Relaxed surfaces of TaNi12In6Te12 (P21/m)

Miller indices refer to the conventional cell with roughly a = 7.8 Å, b = 15.8 Å, c = 11.7 Å, beta = 120.0°. A slab's termination, or an adsorbate's site, needn't be the most stable one. Unless it was free, the lattice is the bulk crystal's, which may come from another functional.

A (010) slab with C added as an adsorbate (1 C, 12 In, 24 Ni, 2 Ta and 24 Te atoms), relaxed in r2SCAN+rVV10 with the first 49 atoms held:
63
Lattice="7.827 0 0 1.9639 10.1606 0 0 0 29.3745" pbc="T T F"
Te 3.91 2.246 6.237
Te 7.823 2.247 6.235
Te 1.953 5.624 6.204
Te 5.871 5.643 6.231
Te 3.914 9.021 6.217
Te 7.829 9.044 6.218
Ni 3.889 6.755 7.34
Ni 7.849 6.782 7.321
Ni 1.95 3.378 7.371
Ni 5.871 3.388 7.358
Ni 1.965 10.147 7.381
Ni 5.865 10.148 7.378
In 1.94 1.13 8.724
In 5.876 1.119 8.704
In 3.913 4.515 8.712
In 7.821 4.537 8.697
In 1.952 7.895 8.719
In 5.874 7.854 8.661
Ni 3.906 0.016 10.063
Ni 1.98 3.407 10.094
Ni 5.839 3.377 10.079
Ni 3.903 6.748 10.1
Ni 7.839 6.739 10.124
Ni 9.787 10.158 10.131
Te 3.906 2.249 11.244
Te 7.826 2.343 11.226
Te 5.861 5.617 11.238
Te 3.979 8.986 11.226
Te 7.764 8.984 11.235
Te 1.969 5.654 11.269
Ta 0 0 12.714
Te 2.027 1.177 14.194
Te 5.811 1.175 14.203
Te 3.93 4.543 14.191
Te 7.822 4.506 14.16
Te 1.965 7.817 14.203
Te 5.884 7.912 14.184
Ni 0.004 0.003 15.298
Ni 1.952 3.422 15.305
Ni 5.888 3.413 15.329
Ni 3.952 6.784 15.35
Ni 7.811 6.754 15.335
Ni 5.885 10.144 15.366
In 3.91 2.332 16.694
In 7.843 2.267 16.694
In 1.972 5.624 16.694
In 5.878 5.642 16.694
In 3.911 9.041 16.694
In 7.853 9.012 16.694
Ni 7.835 6.66 17.969
Ni 3.971 0.024 18.054
Ni 5.893 3.372 18.105
Ni 1.909 3.502 18.076
Ni 3.928 6.777 18.051
Ni 1.99 10.154 18.063
Te 2.033 1.271 19.12
Te 1.858 7.771 19.132
Te 3.936 4.542 19.192
Te 5.911 1.124 19.318
Te 7.794 4.523 19.288
Te 5.548 8.113 19.516
C 3.998 8.993 20.642
Ta 2.394 9.92 20.627

A (010) slab with C added as an adsorbate (1 C, 12 In, 24 Ni, 2 Ta and 24 Te atoms), relaxed in r2SCAN+rVV10 with the first 44 atoms held:
63
Lattice="7.827 0 0 1.9639 10.1606 0 0 0 29.3745" pbc="T T F"
Ta 1.964 10.14 6.459
Te 2.052 1.196 7.521
Te 5.786 1.192 7.535
Te 1.967 7.772 7.554
Te 3.93 4.544 7.676
Te 7.822 4.52 7.676
Te 5.883 7.918 7.738
Ni 0.005 0.011 8.802
Ni 1.952 3.411 8.795
Ni 5.886 3.412 8.821
Ni 3.94 6.777 8.845
Ni 7.822 6.756 8.827
Ni 3.919 0.022 8.86
In 3.91 2.332 10.18
In 7.843 2.267 10.18
In 1.972 5.624 10.18
In 5.878 5.642 10.18
In 3.911 9.041 10.18
In 7.853 9.012 10.18
Ni 5.888 3.413 11.546
Ni 3.952 6.784 11.525
Ni 7.811 6.754 11.539
Ni 5.885 10.144 11.508
Ni 0.004 0.003 11.576
Ni 1.952 3.422 11.569
Te 2.027 1.177 12.68
Te 5.811 1.175 12.672
Te 3.93 4.543 12.684
Te 7.822 4.506 12.714
Te 1.965 7.817 12.671
Te 5.884 7.912 12.69
Ta 0 0 14.16
Te 3.906 2.249 15.63
Te 7.826 2.343 15.649
Te 5.861 5.617 15.636
Te 1.969 5.654 15.606
Te 3.979 8.986 15.648
Te 7.764 8.984 15.64
Ni 9.787 10.158 16.744
Ni 3.906 0.016 16.812
Ni 1.98 3.407 16.781
Ni 5.839 3.377 16.795
Ni 3.903 6.748 16.774
Ni 7.839 6.739 16.751
In 1.971 1.157 18.105
In 5.779 7.71 18.101
In 5.938 1.13 18.207
In 3.908 4.497 18.164
In 7.81 4.598 18.222
In 1.975 7.911 18.159
Ni 0.165 0.036 19.536
Ni 1.911 3.375 19.469
Ni 5.891 3.405 19.545
Ni 3.863 6.72 19.546
Ni 5.921 10.046 19.523
Ni 7.796 7.054 19.728
C 7.008 8.683 19.749
Te 3.896 2.231 20.576
Te 1.898 5.618 20.643
Te 7.841 2.303 20.678
Te 5.847 5.641 20.7
Te 3.994 8.952 20.729
Te 8.452 9.136 21.214

A (010) slab (12 In, 24 Ni, 2 Ta and 24 Te atoms), relaxed in r2SCAN+rVV10 with the first 49 atoms held:
62
Lattice="7.827 0 0 1.9639 10.1606 0 0 0 29.3745" pbc="T T F"
Te 3.91 2.246 6.237
Te 7.823 2.247 6.235
Te 1.953 5.624 6.204
Te 5.871 5.643 6.231
Te 3.914 9.021 6.217
Te 7.829 9.044 6.218
Ni 3.889 6.755 7.34
Ni 7.849 6.782 7.321
Ni 1.95 3.378 7.371
Ni 5.871 3.388 7.358
Ni 1.965 10.147 7.381
Ni 5.865 10.148 7.378
In 1.94 1.13 8.724
In 5.876 1.119 8.704
In 3.913 4.515 8.712
In 7.821 4.537 8.697
In 1.952 7.895 8.719
In 5.874 7.854 8.661
Ni 3.906 0.016 10.063
Ni 1.98 3.407 10.094
Ni 5.839 3.377 10.079
Ni 3.903 6.748 10.1
Ni 7.839 6.739 10.124
Ni 9.787 10.158 10.131
Te 3.906 2.249 11.244
Te 7.826 2.343 11.226
Te 5.861 5.617 11.238
Te 3.979 8.986 11.226
Te 7.764 8.984 11.235
Te 1.969 5.654 11.269
Ta 0 0 12.714
Te 2.027 1.177 14.194
Te 5.811 1.175 14.203
Te 3.93 4.543 14.191
Te 7.822 4.506 14.16
Te 1.965 7.817 14.203
Te 5.884 7.912 14.184
Ni 0.004 0.003 15.298
Ni 1.952 3.422 15.305
Ni 5.888 3.413 15.329
Ni 3.952 6.784 15.35
Ni 7.811 6.754 15.335
Ni 5.885 10.144 15.366
In 3.91 2.332 16.694
In 7.843 2.267 16.694
In 1.972 5.624 16.694
In 5.878 5.642 16.694
In 3.911 9.041 16.694
In 7.853 9.012 16.694
Ni 3.919 0.02 18.013
Ni 5.889 3.414 18.05
Ni 3.94 6.777 18.029
Ni 7.824 6.755 18.048
Ni 0.004 0.012 18.074
Ni 1.95 3.411 18.078
Te 5.885 7.918 19.139
Te 3.931 4.543 19.195
Te 7.824 4.521 19.203
Te 2.052 1.195 19.35
Te 5.787 1.192 19.337
Te 1.969 7.775 19.317
Ta 1.965 10.141 20.416

A (010) slab (12 In, 24 Ni, 2 Ta and 24 Te atoms), relaxed in HSE06+D4 with the first 49 atoms held:
62
Lattice="7.827 0 0 1.9639 10.1606 0 0 0 29.3745" pbc="T T F"
Te 3.91 2.246 6.237
Te 7.823 2.247 6.235
Te 1.953 5.624 6.204
Te 5.871 5.643 6.231
Te 3.914 9.021 6.217
Te 7.829 9.044 6.218
Ni 3.889 6.755 7.34
Ni 7.849 6.782 7.321
Ni 1.95 3.378 7.371
Ni 5.871 3.388 7.358
Ni 1.965 10.147 7.381
Ni 5.865 10.148 7.378
In 1.94 1.13 8.724
In 5.876 1.119 8.704
In 3.913 4.515 8.712
In 7.821 4.537 8.697
In 1.952 7.895 8.719
In 5.874 7.854 8.661
Ni 3.906 0.016 10.063
Ni 1.98 3.407 10.094
Ni 5.839 3.377 10.079
Ni 3.903 6.748 10.1
Ni 7.839 6.739 10.124
Ni 9.787 10.158 10.131
Te 3.906 2.249 11.244
Te 7.826 2.343 11.226
Te 5.861 5.617 11.238
Te 3.979 8.986 11.226
Te 7.764 8.984 11.235
Te 1.969 5.654 11.269
Ta 0 0 12.714
Te 2.027 1.177 14.194
Te 5.811 1.175 14.203
Te 3.93 4.543 14.191
Te 7.822 4.506 14.16
Te 1.965 7.817 14.203
Te 5.884 7.912 14.184
Ni 0.004 0.003 15.298
Ni 1.952 3.422 15.305
Ni 5.888 3.413 15.329
Ni 3.952 6.784 15.35
Ni 7.811 6.754 15.335
Ni 5.885 10.144 15.366
In 3.91 2.332 16.694
In 7.843 2.267 16.694
In 1.972 5.624 16.694
In 5.878 5.642 16.694
In 3.911 9.041 16.694
In 7.853 9.012 16.694
Ni 3.918 0.038 18.038
Ni 3.935 6.788 18.042
Ni 0.005 0.015 18.078
Ni 1.958 3.405 18.088
Ni 5.882 3.391 18.064
Ni 7.825 6.765 18.066
Te 3.937 4.549 19.149
Te 7.817 4.512 19.127
Te 5.884 7.922 19.077
Te 2.029 1.196 19.348
Te 5.801 1.178 19.346
Te 1.962 7.79 19.307
Ta 1.964 10.135 20.414

A (010) slab with C added as an adsorbate (1 C, 12 In, 24 Ni, 2 Ta and 24 Te atoms), relaxed in HSE06+D4 with the first 49 atoms held:
63
Lattice="7.827 0 0 1.9639 10.1606 0 0 0 29.3745" pbc="T T F"
Te 3.91 2.246 6.237
Te 7.823 2.247 6.235
Te 1.953 5.624 6.204
Te 5.871 5.643 6.231
Te 3.914 9.021 6.217
Te 7.829 9.044 6.218
Ni 3.889 6.755 7.34
Ni 7.849 6.782 7.321
Ni 1.95 3.378 7.371
Ni 5.871 3.388 7.358
Ni 1.965 10.147 7.381
Ni 5.865 10.148 7.378
In 1.94 1.13 8.724
In 5.876 1.119 8.704
In 3.913 4.515 8.712
In 7.821 4.537 8.697
In 1.952 7.895 8.719
In 5.874 7.854 8.661
Ni 3.906 0.016 10.063
Ni 1.98 3.407 10.094
Ni 5.839 3.377 10.079
Ni 3.903 6.748 10.1
Ni 7.839 6.739 10.124
Ni 9.787 10.158 10.131
Te 3.906 2.249 11.244
Te 7.826 2.343 11.226
Te 5.861 5.617 11.238
Te 3.979 8.986 11.226
Te 7.764 8.984 11.235
Te 1.969 5.654 11.269
Ta 0 0 12.714
Te 2.027 1.177 14.194
Te 5.811 1.175 14.203
Te 3.93 4.543 14.191
Te 7.822 4.506 14.16
Te 1.965 7.817 14.203
Te 5.884 7.912 14.184
Ni 0.004 0.003 15.298
Ni 1.952 3.422 15.305
Ni 5.888 3.413 15.329
Ni 3.952 6.784 15.35
Ni 7.811 6.754 15.335
Ni 5.885 10.144 15.366
In 3.91 2.332 16.694
In 7.843 2.267 16.694
In 1.972 5.624 16.694
In 5.878 5.642 16.694
In 3.911 9.041 16.694
In 7.853 9.012 16.694
Ni 7.814 6.665 18.009
Ni 1.985 10.148 18.036
Ni 3.976 0.031 18.079
Ni 5.911 3.371 18.122
Ni 1.9 3.505 18.093
Ni 3.934 6.793 18.063
Te 2.002 1.26 19.073
Te 3.935 4.552 19.123
Te 1.862 7.781 19.094
Te 5.927 1.125 19.287
Te 7.801 4.521 19.288
Te 5.549 8.127 19.498
C 3.98 9 20.579
Ta 2.38 9.916 20.601
